GdSbO4 (I41/a)

GdSbO4 was built from GdTaO4 (I41/a; itself a constructed crystal) by replacing Ta by Sb.

How was it computed?
We optimised the atoms and lattice with plane-wave PBEsol, keeping the symmetry. We then ran the hybrid HSE06 on the result.

Computing times, on virtual CPUs of a shared AMD EPYC server
Method | k-points | One run
PBEsol | 7×7×7 | 1.7 min on 1 CPU
r2SCAN | 7×7×7 | 94 s on 1 CPU
HSE06 | 3×3×3 | 72 s on 2 CPUs
HSE12 | 3×3×3 | 96 s on 2 CPUs
One run is the wall time to compute the 12-atom cell from scratch, at fixed geometry with those k-points, plus any analysis of its bands, orbitals and charges, which differs between methods. Semilocal runs correct the energies, forces and stresses of HSE06 and HSE12 for a coarse k-mesh, and a single run's time leaves them out.

Spin-orbit coupling is left out of the properties listed below, though the crystal holds Sb. PBEsol: Without U the 4f levels lie too near the Fermi level. HSE06: An open 4f shell can settle in one of several states, which need not be the lowest. The HSE06 k-mesh is coarse, which can put its gap about 0.05 eV off. Bulk GdSbO4 was computed with parallel spins. At its relaxed geometry under PBEsol, the lower of two antiparallel starts ends within 15 meV per magnetic atom, so the true order is left open.

Where are the atoms?
The crystal is tetragonal (I41/a). Its primitive cell in extended XYZ format, in Å:
12
Lattice="-2.6235 2.6235 5.5736 2.6235 -2.6235 5.5736 2.6235 2.6235 -5.5736" pbc="T T T"
O 0.954 1.308 -1.786
O -0.954 1.316 4.573
O 1.316 0.954 6.575
O -1.316 1.669 7.359
O 1.669 1.316 3.788
O 3.578 1.308 -1.001
O 1.308 1.669 1.001
O 3.939 0.954 1.786
Gd 0 2.623 2.787
Gd 0 0 0
Sb 2.623 0 2.787
Sb 0 0 5.574

What is known of its stability?
At 0 K, PBEsol finds it unstable against strain, though r2SCAN in a DFT program finds no imaginary vibration at the zone centre.

What does the calculation predict?
Band gap (eV): PBEsol gives 2.34, HSE06 gives 4.21
Formation energy (eV/atom): PBEsol gives −2.371
Spin moment per atom (μB): PBEsol gives 1.17, HSE06 gives 1.17
Volume per atom (Å³): PBEsol gives 12.79

In PBEsol the valence edge is mainly O p; the conduction edge is mainly O p, Sb s and O s.